Relaxed structures: Fm-3m Cu(100) on Fm-3m BaO(100)

5 cells of Cu(100) on 2 of BaO(100), with [031] along [001]; the film is strained by −2.3% and −2.3% in the plane and +2.8% along its normal. The learned potential PET-MAD placed the film on the substrate, for up to three pairs of terminations. DFT then relaxed up to 6 Å on each side of the interface, with the rest of the substrate held and the rest of the film rigid, and the same atoms of each slab alone.

The interface (Ba14Cu35O14), relaxed in r2SCAN+rVV10:
63
Lattice="3.9007 3.9007 0 -3.9007 3.9007 0 0 0 44.8" pbc="T T F"
Ba -0.001 3.9 7.28
Ba 3.9 3.9 7.28
O -1.955 5.843 7.418
O 1.946 5.843 7.418
Ba -1.947 1.954 10.01
Ba 1.953 1.954 10.01
O -0.007 3.905 9.952
O 3.893 3.905 9.952
Ba 0 0 12.79
O -1.95 1.95 12.79
O 1.95 1.95 12.79
Ba 0 3.901 12.79
O 0 0 15.548
Ba -1.95 1.95 15.548
Ba 1.95 1.95 15.548
O 0 3.901 15.548
Ba 0 0 18.306
O -1.95 1.95 18.306
O 1.95 1.95 18.306
Ba 0 3.901 18.306
Ba -1.951 1.952 21.031
O 0.003 0.003 21.09
Ba 1.948 1.951 21.073
O -0.003 3.912 21.09
O -1.917 1.961 23.522
Ba 0.001 0.007 23.837
Ba -0.002 3.903 23.837
O 1.955 1.959 24.117
Cu 1.954 1.964 26.107
Cu -0.373 2.724 26.793
Cu -2.705 3.54 26.793
Cu 2.709 4.293 26.792
Cu 0.38 5.111 26.792
Cu 0.423 1.189 28.511
Cu 1.175 3.498 28.511
Cu -1.17 4.338 28.51
Cu -0.417 6.646 28.51
Cu -1.947 1.967 28.56
Cu 1.953 1.967 30.356
Cu -0.385 2.751 30.352
Cu -2.731 3.53 30.352
Cu 2.737 4.306 30.352
Cu 0.391 5.085 30.352
Cu 0.393 1.187 32.187
Cu -1.947 1.967 32.187
Cu 1.173 3.528 32.187
Cu -1.167 4.308 32.187
Cu -0.387 6.648 32.187
Cu 1.954 1.968 33.995
Cu -0.387 2.748 33.995
Cu -2.727 3.528 33.995
Cu 2.734 4.308 33.995
Cu 0.393 5.088 33.995
Cu 0.392 1.185 35.817
Cu -1.949 1.965 35.817
Cu 1.172 3.526 35.817
Cu -1.169 4.306 35.817
Cu -0.389 6.646 35.817
Cu 1.953 1.964 37.59
Cu -0.387 2.745 37.59
Cu -2.728 3.525 37.59
Cu 2.733 4.305 37.59
Cu 0.393 5.085 37.59

The strained slab of Fm-3m Cu(100) alone (Cu35), relaxed in r2SCAN+rVV10:
35
Lattice="3.9007 3.9007 0 -3.9007 3.9007 0 0 0 24" pbc="T T F"
Cu 1.954 1.97 6.549
Cu -0.387 2.751 6.55
Cu -2.727 3.53 6.55
Cu 2.734 4.312 6.55
Cu 0.394 5.091 6.55
Cu 0.394 1.191 8.336
Cu -1.947 1.971 8.337
Cu 1.173 3.531 8.336
Cu -1.167 4.312 8.336
Cu -0.387 6.652 8.336
Cu 1.954 1.971 10.17
Cu -0.387 2.752 10.169
Cu -2.727 3.532 10.17
Cu 2.734 4.312 10.17
Cu 0.393 5.092 10.17
Cu 0.394 1.191 12.001
Cu -1.947 1.971 12.001
Cu 1.174 3.532 12.001
Cu -1.167 4.312 12.001
Cu -0.386 6.652 12.001
Cu 1.954 1.972 13.808
Cu -0.386 2.752 13.808
Cu -2.727 3.532 13.808
Cu 2.735 4.312 13.808
Cu 0.394 5.093 13.808
Cu 0.392 1.189 15.631
Cu -1.948 1.969 15.631
Cu 1.173 3.53 15.631
Cu -1.168 4.31 15.631
Cu -0.388 6.65 15.631
Cu 1.954 1.968 17.404
Cu -0.387 2.749 17.404
Cu -2.727 3.529 17.404
Cu 2.734 4.309 17.404
Cu 0.394 5.089 17.404
